Relaxed structures from a DFT study of CH2C(C)C(C)CHO adsorbed on Ru(0001)

They can include metastable forms and reference structures, such as a clean host or a free molecule. Learned potentials proposed many of the starting structures, and made any amorphous part.

A slab (C6H3ORu64), relaxed in rev-vdW-DF2 with the first 32 atoms held:
74
Lattice="10.8425 0 0 -5.4212 9.3898 0 0 0 25" pbc="T T F"
Ru 0 1.565 6
Ru 2.711 1.565 6
Ru 5.421 1.565 6
Ru 8.132 1.565 6
Ru -1.355 3.912 6
Ru 1.355 3.912 6
Ru 4.066 3.912 6
Ru 6.777 3.912 6
Ru -2.711 6.26 6
Ru 0 6.26 6
Ru 2.711 6.26 6
Ru 5.421 6.26 6
Ru -4.066 8.607 6
Ru -1.355 8.607 6
Ru 1.355 8.607 6
Ru 4.066 8.607 6
Ru 1.355 0.783 8.138
Ru 4.066 0.783 8.138
Ru 6.777 0.783 8.138
Ru 9.487 0.783 8.138
Ru 0 3.13 8.138
Ru 2.711 3.13 8.138
Ru 5.421 3.13 8.138
Ru 8.132 3.13 8.138
Ru -1.355 5.477 8.138
Ru 1.355 5.477 8.138
Ru 4.066 5.477 8.138
Ru 6.777 5.477 8.138
Ru -2.711 7.825 8.138
Ru 0 7.825 8.138
Ru 2.711 7.825 8.138
Ru 5.421 7.825 8.138
Ru 2.715 1.547 10.241
Ru 5.436 1.551 10.245
Ru -1.356 8.577 10.232
Ru 0.03 1.56 10.282
Ru 8.129 1.563 10.28
Ru -1.352 3.916 10.273
Ru 1.359 3.911 10.279
Ru 4.065 3.914 10.282
Ru 6.786 3.912 10.277
Ru -2.707 6.244 10.272
Ru 0.013 6.246 10.274
Ru 2.719 6.258 10.27
Ru 5.429 6.261 10.276
Ru -4.063 8.618 10.274
Ru 1.359 8.615 10.273
Ru 4.072 8.611 10.27
Ru 9.497 0.789 12.336
Ru -0.042 3.145 12.329
Ru 8.166 3.15 12.332
Ru -1.348 5.485 12.328
Ru 1.345 5.504 12.328
Ru 4.091 5.543 12.331
Ru 6.782 5.487 12.33
Ru -2.709 7.785 12.323
Ru -0.009 7.793 12.321
Ru 2.704 7.851 12.331
Ru 5.433 7.86 12.337
Ru 4.082 0.695 12.365
Ru 1.331 0.779 12.446
Ru 6.826 0.778 12.437
Ru 5.415 3.205 12.38
Ru 2.703 3.255 12.46
C 2.783 1.503 13.637
C 5.406 1.53 13.627
C 4.851 2.535 14.489
C 3.359 2.558 14.454
C 2.553 3.698 14.711
H 1.502 3.547 14.964
H 3.026 4.593 15.118
H 6.756 3.127 15.365
C 5.657 3.339 15.428
O 5.203 4.165 16.203

A slab (C6H3ORu64), relaxed in rev-vdW-DF2 with the first 32 atoms held:
74
Lattice="10.8425 0 0 -5.4212 9.3898 0 0 0 25" pbc="T T F"
Ru 0 1.565 6
Ru 2.711 1.565 6
Ru 5.421 1.565 6
Ru 8.132 1.565 6
Ru -1.355 3.912 6
Ru 1.355 3.912 6
Ru 4.066 3.912 6
Ru 6.777 3.912 6
Ru -2.711 6.26 6
Ru 0 6.26 6
Ru 2.711 6.26 6
Ru 5.421 6.26 6
Ru -4.066 8.607 6
Ru -1.355 8.607 6
Ru 1.355 8.607 6
Ru 4.066 8.607 6
Ru 1.355 0.783 8.138
Ru 4.066 0.783 8.138
Ru 6.777 0.783 8.138
Ru 9.487 0.783 8.138
Ru 0 3.13 8.138
Ru 2.711 3.13 8.138
Ru 5.421 3.13 8.138
Ru 8.132 3.13 8.138
Ru -1.355 5.477 8.138
Ru 1.355 5.477 8.138
Ru 4.066 5.477 8.138
Ru 6.777 5.477 8.138
Ru -2.711 7.825 8.138
Ru 0 7.825 8.138
Ru 2.711 7.825 8.138
Ru 5.421 7.825 8.138
Ru -0.019 6.26 10.233
Ru -1.365 8.615 10.232
Ru 1.345 8.611 10.244
Ru 0.012 1.559 10.269
Ru 2.707 1.562 10.275
Ru 5.436 1.56 10.276
Ru 8.131 1.55 10.277
Ru -1.346 3.925 10.286
Ru 1.359 3.899 10.261
Ru 4.078 3.917 10.273
Ru 6.786 3.909 10.271
Ru -2.694 6.245 10.278
Ru 5.426 6.25 10.286
Ru 2.733 6.268 10.277
Ru -4.068 8.601 10.273
Ru 4.083 8.604 10.266
Ru 1.353 0.765 12.329
Ru 4.04 0.781 12.319
Ru 9.533 0.807 12.322
Ru -0.001 3.08 12.325
Ru 2.717 3.084 12.308
Ru 5.455 3.097 12.331
Ru 8.134 3.117 12.343
Ru 6.828 5.459 12.334
Ru -2.727 7.84 12.326
Ru 5.456 7.829 12.33
Ru 6.783 0.843 12.428
Ru 1.421 5.427 12.362
Ru 4.072 5.415 12.421
Ru -0.087 7.832 12.39
Ru 2.818 7.815 12.429
Ru -1.354 5.453 12.466
C 1.244 8.636 13.615
C 0.08 6.268 13.682
O 3.478 5.101 14.424
C 1.357 6.321 14.393
C 1.983 7.673 14.411
C 2.146 5.099 14.484
C 3.349 7.976 14.666
H 1.661 4.204 14.908
H 3.593 9.017 14.893
H 4.017 7.213 15.064

A slab (C6H3ORu64), relaxed in rev-vdW-DF2 with the first 32 atoms held:
74
Lattice="10.8425 0 0 -5.4212 9.3898 0 0 0 25" pbc="T T F"
Ru 0 1.565 6
Ru 2.711 1.565 6
Ru 5.421 1.565 6
Ru 8.132 1.565 6
Ru -1.355 3.912 6
Ru 1.355 3.912 6
Ru 4.066 3.912 6
Ru 6.777 3.912 6
Ru -2.711 6.26 6
Ru 0 6.26 6
Ru 2.711 6.26 6
Ru 5.421 6.26 6
Ru -4.066 8.607 6
Ru -1.355 8.607 6
Ru 1.355 8.607 6
Ru 4.066 8.607 6
Ru 1.355 0.783 8.138
Ru 4.066 0.783 8.138
Ru 6.777 0.783 8.138
Ru 9.487 0.783 8.138
Ru 0 3.13 8.138
Ru 2.711 3.13 8.138
Ru 5.421 3.13 8.138
Ru 8.132 3.13 8.138
Ru -1.355 5.477 8.138
Ru 1.355 5.477 8.138
Ru 4.066 5.477 8.138
Ru 6.777 5.477 8.138
Ru -2.711 7.825 8.138
Ru 0 7.825 8.138
Ru 2.711 7.825 8.138
Ru 5.421 7.825 8.138
Ru 4.065 3.889 10.234
Ru 2.72 6.236 10.245
Ru 5.438 6.235 10.236
Ru 2.721 1.55 10.278
Ru -0.007 1.565 10.273
Ru 5.434 1.552 10.274
Ru 8.147 1.563 10.285
Ru -1.352 3.913 10.27
Ru 1.356 3.916 10.275
Ru 6.785 3.918 10.279
Ru -2.721 6.255 10.288
Ru 0.025 6.255 10.277
Ru -4.052 8.608 10.258
Ru -1.352 8.609 10.269
Ru 1.355 8.615 10.264
Ru 4.054 8.615 10.271
Ru 1.39 0.808 12.308
Ru 4.088 0.782 12.328
Ru 6.762 0.807 12.332
Ru 2.723 3.099 12.317
Ru 5.415 3.098 12.323
Ru 0.013 3.172 12.334
Ru 8.123 3.175 12.334
Ru -1.342 5.488 12.337
Ru -2.666 7.842 12.325
Ru -0.039 7.843 12.323
Ru 9.541 0.816 12.421
Ru 1.306 5.446 12.431
Ru 4.103 5.39 12.389
Ru 2.672 7.918 12.426
Ru 5.434 7.905 12.36
Ru 6.803 5.488 12.462
C 2.748 6.142 13.615
C 5.376 6.319 13.675
O 10.124 0.458 14.425
C 3.211 7.267 14.409
C 4.694 7.4 14.389
C 5.364 8.691 14.481
C 2.263 8.298 14.66
H 1.241 7.987 14.889
H -4.46 8.709 14.903
H 2.589 9.258 15.059

A slab (C6H3ORu64), relaxed in rev-vdW-DF2 with the first 32 atoms held:
74
Lattice="10.8425 0 0 -5.4212 9.3898 0 0 0 25" pbc="T T F"
Ru 0 1.565 6
Ru 2.711 1.565 6
Ru 5.421 1.565 6
Ru 8.132 1.565 6
Ru -1.355 3.912 6
Ru 1.355 3.912 6
Ru 4.066 3.912 6
Ru 6.777 3.912 6
Ru -2.711 6.26 6
Ru 0 6.26 6
Ru 2.711 6.26 6
Ru 5.421 6.26 6
Ru -4.066 8.607 6
Ru -1.355 8.607 6
Ru 1.355 8.607 6
Ru 4.066 8.607 6
Ru 1.355 0.783 8.138
Ru 4.066 0.783 8.138
Ru 6.777 0.783 8.138
Ru 9.487 0.783 8.138
Ru 0 3.13 8.138
Ru 2.711 3.13 8.138
Ru 5.421 3.13 8.138
Ru 8.132 3.13 8.138
Ru -1.355 5.477 8.138
Ru 1.355 5.477 8.138
Ru 4.066 5.477 8.138
Ru 6.777 5.477 8.138
Ru -2.711 7.825 8.138
Ru 0 7.825 8.138
Ru 2.711 7.825 8.138
Ru 5.421 7.825 8.138
Ru 5.434 1.541 10.227
Ru 2.709 1.551 10.241
Ru -1.355 8.574 10.227
Ru 0.033 1.563 10.289
Ru 8.133 1.581 10.292
Ru -1.362 3.909 10.289
Ru 1.356 3.906 10.288
Ru 4.053 3.918 10.274
Ru 6.797 3.907 10.27
Ru -2.707 6.244 10.271
Ru 0.009 6.246 10.28
Ru 2.718 6.258 10.262
Ru 5.428 6.271 10.283
Ru -4.064 8.627 10.273
Ru 1.355 8.608 10.267
Ru 4.071 8.616 10.27
Ru 9.504 0.785 12.338
Ru -0.039 3.142 12.338
Ru 5.404 3.216 12.337
Ru -1.338 5.496 12.329
Ru 1.341 5.509 12.328
Ru 6.77 5.517 12.318
Ru 4.08 5.561 12.322
Ru -2.712 7.793 12.321
Ru -0.016 7.791 12.321
Ru 2.703 7.841 12.329
Ru 5.435 7.886 12.337
Ru 4.056 0.687 12.355
Ru 6.871 0.731 12.395
Ru 1.372 0.81 12.483
Ru 8.1 3.158 12.457
Ru 2.715 3.273 12.485
C 5.445 1.42 13.55
C 2.858 1.568 13.684
C 5.046 2.525 14.379
C 3.54 2.62 14.446
O 7.335 3.388 14.45
C 6.037 3.558 14.602
C 2.784 3.796 14.704
H 1.754 3.693 15.046
H 3.293 4.708 15.032
H 5.72 4.478 15.124

A slab (C6H3ORu64), relaxed in rev-vdW-DF2 with the first 32 atoms held:
74
Lattice="10.8425 0 0 -5.4212 9.3898 0 0 0 25" pbc="T T F"
Ru 0 1.565 6
Ru 2.711 1.565 6
Ru 5.421 1.565 6
Ru 8.132 1.565 6
Ru -1.355 3.912 6
Ru 1.355 3.912 6
Ru 4.066 3.912 6
Ru 6.777 3.912 6
Ru -2.711 6.26 6
Ru 0 6.26 6
Ru 2.711 6.26 6
Ru 5.421 6.26 6
Ru -4.066 8.607 6
Ru -1.355 8.607 6
Ru 1.355 8.607 6
Ru 4.066 8.607 6
Ru 1.355 0.783 8.138
Ru 4.066 0.783 8.138
Ru 6.777 0.783 8.138
Ru 9.487 0.783 8.138
Ru 0 3.13 8.138
Ru 2.711 3.13 8.138
Ru 5.421 3.13 8.138
Ru 8.132 3.13 8.138
Ru -1.355 5.477 8.138
Ru 1.355 5.477 8.138
Ru 4.066 5.477 8.138
Ru 6.777 5.477 8.138
Ru -2.711 7.825 8.138
Ru 0 7.825 8.138
Ru 2.711 7.825 8.138
Ru 5.421 7.825 8.138
Ru 0.013 6.26 10.247
Ru 0 1.556 10.281
Ru 2.713 1.561 10.263
Ru 5.426 1.558 10.269
Ru 8.137 1.572 10.274
Ru -1.356 3.889 10.25
Ru 1.355 3.925 10.286
Ru 4.069 3.907 10.268
Ru 6.791 3.908 10.275
Ru -2.714 6.257 10.27
Ru 2.712 6.258 10.274
Ru 5.422 6.26 10.265
Ru -4.064 8.598 10.27
Ru -1.343 8.604 10.27
Ru 1.361 8.595 10.269
Ru 4.084 8.596 10.28
Ru 9.489 0.739 12.33
Ru 1.353 0.794 12.324
Ru 4.089 0.791 12.325
Ru 6.782 0.774 12.334
Ru 2.692 3.143 12.34
Ru 5.445 3.124 12.332
Ru 4.052 5.465 12.334
Ru 6.727 5.475 12.322
Ru 2.753 7.836 12.329
Ru 5.42 7.814 12.327
Ru 0.09 3.047 12.398
Ru 8.061 3.077 12.43
Ru -1.409 5.477 12.364
Ru 1.427 5.46 12.432
Ru -2.711 7.83 12.387
Ru 0.01 7.907 12.39
C -1.322 3.757 13.605
C 0.028 6.326 13.606
C -0.993 5.843 14.522
O -2.54 7.699 14.501
C -1.04 4.385 14.898
C -2.014 6.705 15.073
C -0.939 3.824 16.113
H -2.393 6.463 16.084
H -1.063 2.748 16.239
H -0.73 4.427 16.997
